Relaxed structures: Fm-3m LiF(100) on P63/mmc InSe(0001)

9 cells of LiF(100) on 5 of InSe(0001), with [001] along [11-20]; the film is strained by +1.5% and −2.3% in the plane and +0.6% along its normal. The learned potential PET-MAD placed the film on the substrate, for up to three pairs of terminations. DFT then relaxed up to 6 Å on each side of the interface, with the rest of the substrate held and the rest of the film rigid, and the same atoms of each slab alone.

The interface (81 F, 30 In, 81 Li and 30 Se atoms), relaxed in r2SCAN+rVV10:
222
Lattice="4.0256 0 0 -2.0128 17.4315 0 0 0 56" pbc="T T F"
Se 0.006 2.33 7.341
Se 2.019 5.816 7.341
Se 0.006 9.303 7.341
Se 2.019 12.789 7.341
Se 0.006 16.275 7.341
In 2.019 1.17 8.611
In 0.006 4.656 8.611
In 2.019 8.142 8.611
In 0.006 11.629 8.611
In 2.019 15.115 8.611
In 2.013 1.162 11.409
In 0 4.648 11.409
In 2.013 8.135 11.409
In 0 11.621 11.409
In 2.013 15.107 11.409
Se 0 2.324 12.676
Se 2.013 5.811 12.676
Se 0 9.297 12.676
Se 2.013 12.783 12.676
Se 0 16.269 12.676
Se 2.013 1.162 15.805
Se 0 4.648 15.805
Se 2.013 8.135 15.805
Se 0 11.621 15.805
Se 2.013 15.107 15.805
In 0 2.324 17.073
In 2.013 5.811 17.073
In 0 9.297 17.073
In 2.013 12.783 17.073
In 0 16.269 17.073
In 0 2.324 19.864
In 2.013 5.811 19.864
In 0 9.297 19.864
In 2.013 12.783 19.864
In 0 16.269 19.864
Se 2.013 1.162 21.131
Se 0 4.648 21.131
Se 2.013 8.135 21.131
Se 0 11.621 21.131
Se 2.013 15.107 21.131
Se 0 2.324 24.26
Se 2.013 5.811 24.26
Se 0 9.297 24.26
Se 2.013 12.783 24.26
Se 0 16.269 24.26
In 2.013 1.165 25.523
In 0 4.649 25.519
In 2.013 8.135 25.522
In 0 11.623 25.522
In 2.013 15.106 25.519
In 2.011 1.165 28.308
In -0.002 4.637 28.297
In 2.011 8.131 28.308
In -0.002 11.618 28.304
In 2.011 15.094 28.3
Se -0.002 2.323 29.578
Se 2.01 5.794 29.561
Se -0.002 9.297 29.571
Se 2.011 12.771 29.575
Se -0.002 16.261 29.556
F 2.011 2.763 32.626
F -0.001 4.711 32.617
F 2.011 10.507 32.626
F -0.001 12.452 32.627
F 2.012 14.403 32.641
F -0.001 0.814 32.65
Li 2.012 0.825 32.712
Li -0.001 2.762 32.66
Li 2.011 4.71 32.671
Li -0.003 6.643 32.719
F 2.012 6.658 32.681
F -0.001 8.567 32.698
Li 2.011 8.579 32.728
Li -0.001 10.509 32.684
Li 2.011 12.454 32.657
Li -0.002 14.392 32.704
F -0.001 16.326 32.717
Li 2.012 16.325 32.728
F -0.001 2.769 34.648
Li 2.011 2.771 34.633
Li -0.001 4.699 34.637
Li 2.012 10.52 34.642
Li -0.002 12.449 34.635
F 2.011 12.451 34.648
Li 2.011 14.385 34.648
Li -0.002 0.833 34.651
F 2.011 0.838 34.672
F 2.011 4.701 34.652
F -0.001 6.633 34.677
Li 2.011 6.639 34.656
Li -0.001 8.578 34.662
F 2.011 8.584 34.681
F -0.001 10.52 34.659
F -0.001 14.38 34.669
Li -0.002 16.324 34.668
F 2.011 16.324 34.685
Li -0.002 2.769 36.649
Li 2.011 4.702 36.65
Li 2.011 12.451 36.65
F -0.002 0.834 36.66
Li 2.011 0.834 36.654
F 2.011 2.77 36.656
F -0.002 4.701 36.656
Li -0.002 6.638 36.655
F 2.011 6.639 36.662
F -0.001 8.579 36.663
Li 2.011 8.579 36.657
Li -0.001 10.517 36.652
F 2.011 10.518 36.658
F -0.002 12.45 36.657
Li -0.002 14.384 36.654
F 2.011 14.385 36.66
F -0.002 16.325 36.664
Li 2.011 16.325 36.658
Li -0.002 0.83 38.653
F 2.011 0.83 38.653
F -0.002 2.767 38.653
Li 2.011 2.767 38.653
Li -0.002 4.704 38.653
F 2.011 4.704 38.653
F -0.002 6.641 38.653
Li 2.011 6.641 38.653
Li -0.002 8.578 38.653
F 2.011 8.578 38.653
F -0.002 10.515 38.653
Li 2.011 10.515 38.653
Li -0.002 12.451 38.653
F 2.011 12.451 38.653
F -0.002 14.388 38.653
Li 2.011 14.388 38.653
Li -0.002 16.325 38.653
F 2.011 16.325 38.653
F -0.002 0.83 40.647
Li 2.011 0.83 40.647
Li -0.002 2.767 40.647
F 2.011 2.767 40.647
F -0.002 4.704 40.647
Li 2.011 4.704 40.647
Li -0.002 6.641 40.647
F 2.011 6.641 40.647
F -0.002 8.578 40.647
Li 2.011 8.578 40.647
Li -0.002 10.515 40.647
F 2.011 10.515 40.647
F -0.002 12.451 40.647
Li 2.011 12.451 40.647
Li -0.002 14.388 40.647
F 2.011 14.388 40.647
F -0.002 16.325 40.647
Li 2.011 16.325 40.647
Li -0.002 0.83 42.642
F 2.011 0.83 42.642
F -0.002 2.767 42.642
Li 2.011 2.767 42.642
Li -0.002 4.704 42.642
F 2.011 4.704 42.642
F -0.002 6.641 42.642
Li 2.011 6.641 42.642
Li -0.002 8.578 42.642
F 2.011 8.578 42.642
F -0.002 10.515 42.642
Li 2.011 10.515 42.642
Li -0.002 12.451 42.642
F 2.011 12.451 42.642
F -0.002 14.388 42.642
Li 2.011 14.388 42.642
Li -0.002 16.325 42.642
F 2.011 16.325 42.642
F -0.002 0.83 44.636
Li 2.011 0.83 44.636
Li -0.002 2.767 44.636
F 2.011 2.767 44.636
F -0.002 4.704 44.636
Li 2.011 4.704 44.636
Li -0.002 6.641 44.636
F 2.011 6.641 44.636
F -0.002 8.578 44.636
Li 2.011 8.578 44.636
Li -0.002 10.515 44.636
F 2.011 10.515 44.636
F -0.002 12.451 44.636
Li 2.011 12.451 44.636
Li -0.002 14.388 44.636
F 2.011 14.388 44.636
F -0.002 16.325 44.636
Li 2.011 16.325 44.636
Li 0.005 0.83 46.643
F 2.012 0.831 46.633
F -0.001 2.767 46.633
Li 2.018 2.767 46.643
Li 0.005 4.704 46.643
F 2.012 4.704 46.633
F -0.001 6.641 46.633
Li 2.018 6.641 46.643
Li 0.005 8.578 46.643
F 2.012 8.578 46.633
F -0.001 10.515 46.633
Li 2.018 10.514 46.643
Li 0.005 12.451 46.643
F 2.012 12.451 46.633
F -0.001 14.388 46.633
Li 2.018 14.388 46.643
Li 0.005 16.325 46.643
F 2.012 16.325 46.633
Li 2.015 0.828 48.585
Li 0.002 2.765 48.585
Li 2.015 4.702 48.585
Li 0.002 6.639 48.585
Li 2.015 8.576 48.585
Li 0.002 10.513 48.585
Li 2.015 12.449 48.585
Li 0.002 14.386 48.585
Li 2.015 16.323 48.585
F 0.001 0.831 48.667
F 2.014 2.768 48.667
F 0.001 4.705 48.667
F 2.014 6.642 48.667
F 0.001 8.579 48.667
F 2.014 10.515 48.667
F 0.001 12.452 48.667
F 2.014 14.389 48.667
F 0.001 16.326 48.667

The strained slab of Fm-3m LiF(100) alone (81 F and 81 Li atoms), relaxed in r2SCAN+rVV10:
162
Lattice="4.0256 0 0 -2.0128 17.4315 0 0 0 30.24" pbc="T T F"
F -0.001 0.83 7.115
F 2.012 2.767 7.115
F -0.001 4.703 7.116
F 2.012 6.64 7.116
F -0.001 8.577 7.116
F 2.012 10.514 7.116
F -0.001 12.45 7.116
F 2.012 14.387 7.115
F -0.001 16.324 7.115
Li 2.012 0.83 7.174
Li 0.001 2.766 7.174
Li 2.013 4.703 7.175
Li -0.002 6.64 7.175
Li 2.013 8.576 7.174
Li 0.001 10.513 7.175
Li 2.014 12.45 7.175
Li 0.001 14.387 7.173
Li 2.014 16.324 7.174
Li -0.002 0.829 9.124
F 2.012 0.83 9.135
F -0.001 2.767 9.136
Li 2.011 2.767 9.124
Li 0 4.703 9.124
F 2.011 4.703 9.136
F -0.001 6.64 9.136
Li 2.01 6.641 9.124
Li -0.002 8.577 9.125
F 2.012 8.577 9.136
F -0.001 10.514 9.136
Li 2.012 10.514 9.124
Li -0.001 12.451 9.124
F 2.012 12.451 9.136
F -0.001 14.388 9.135
Li 2.011 14.388 9.123
Li -0.001 16.324 9.122
F 2.012 16.325 9.135
F -0.002 0.83 11.13
Li 2.01 0.83 11.13
Li -0.003 2.767 11.131
F 2.011 2.767 11.13
F -0.002 4.704 11.13
Li 2.01 4.703 11.131
Li -0.003 6.64 11.131
F 2.011 6.641 11.131
F -0.002 8.578 11.131
Li 2.011 8.578 11.132
Li -0.002 10.514 11.131
F 2.011 10.515 11.13
F -0.002 12.451 11.13
Li 2.011 12.451 11.131
Li -0.006 14.389 11.131
F 2.012 14.388 11.13
F -0.002 16.325 11.13
Li 2.011 16.325 11.132
Li -0.003 0.831 13.128
F 2.01 0.831 13.128
F -0.003 2.768 13.128
Li 2.01 2.768 13.128
Li -0.003 4.704 13.128
F 2.01 4.704 13.128
F -0.003 6.641 13.128
Li 2.01 6.641 13.128
Li -0.003 8.578 13.128
F 2.01 8.578 13.128
F -0.003 10.515 13.128
Li 2.01 10.515 13.128
Li -0.003 12.452 13.128
F 2.01 12.452 13.128
F -0.003 14.389 13.128
Li 2.01 14.389 13.128
Li -0.003 16.325 13.128
F 2.01 16.325 13.128
F -0.003 0.831 15.123
Li 2.01 0.831 15.123
Li -0.003 2.768 15.123
F 2.01 2.768 15.123
F -0.003 4.704 15.123
Li 2.01 4.704 15.123
Li -0.003 6.641 15.123
F 2.01 6.641 15.123
F -0.003 8.578 15.123
Li 2.01 8.578 15.123
Li -0.003 10.515 15.123
F 2.01 10.515 15.123
F -0.003 12.452 15.123
Li 2.01 12.452 15.123
Li -0.003 14.389 15.123
F 2.01 14.389 15.123
F -0.003 16.325 15.123
Li 2.01 16.325 15.123
Li -0.003 0.831 17.117
F 2.01 0.831 17.117
F -0.003 2.768 17.117
Li 2.01 2.768 17.117
Li -0.003 4.704 17.117
F 2.01 4.704 17.117
F -0.003 6.641 17.117
Li 2.01 6.641 17.117
Li -0.003 8.578 17.117
F 2.01 8.578 17.117
F -0.003 10.515 17.117
Li 2.01 10.515 17.117
Li -0.003 12.452 17.117
F 2.01 12.452 17.117
F -0.003 14.389 17.117
Li 2.01 14.389 17.117
Li -0.003 16.325 17.117
F 2.01 16.325 17.117
F -0.003 0.831 19.111
Li 2.01 0.831 19.111
Li -0.003 2.768 19.111
F 2.01 2.768 19.111
F -0.003 4.704 19.111
Li 2.01 4.704 19.111
Li -0.003 6.641 19.111
F 2.01 6.641 19.111
F -0.003 8.578 19.111
Li 2.01 8.578 19.111
Li -0.003 10.515 19.111
F 2.01 10.515 19.111
F -0.003 12.452 19.111
Li 2.01 12.452 19.111
Li -0.003 14.389 19.111
F 2.01 14.389 19.111
F -0.003 16.325 19.111
Li 2.01 16.325 19.111
Li 0.004 0.831 21.118
F 2.011 0.831 21.108
F -0.002 2.768 21.108
Li 2.017 2.768 21.118
Li 0.004 4.704 21.118
F 2.011 4.705 21.108
F -0.002 6.641 21.108
Li 2.017 6.641 21.118
Li 0.004 8.578 21.118
F 2.011 8.578 21.108
F -0.002 10.515 21.108
Li 2.017 10.515 21.118
Li 0.004 12.452 21.118
F 2.011 12.452 21.108
F -0.002 14.389 21.108
Li 2.017 14.389 21.118
Li 0.004 16.325 21.118
F 2.011 16.326 21.108
F -0.001 0.832 23.142
Li 2.013 0.829 23.06
Li 0 2.765 23.06
F 2.012 2.768 23.142
F -0.001 4.705 23.142
Li 2.013 4.702 23.06
Li 0 6.639 23.06
F 2.012 6.642 23.142
F -0.001 8.579 23.142
Li 2.013 8.576 23.06
Li 0 10.513 23.06
F 2.012 10.516 23.142
Li 2.013 12.45 23.06
F -0.001 12.453 23.142
Li 0 14.386 23.06
F 2.012 14.389 23.142
F -0.001 16.326 23.142
Li 2.013 16.323 23.06
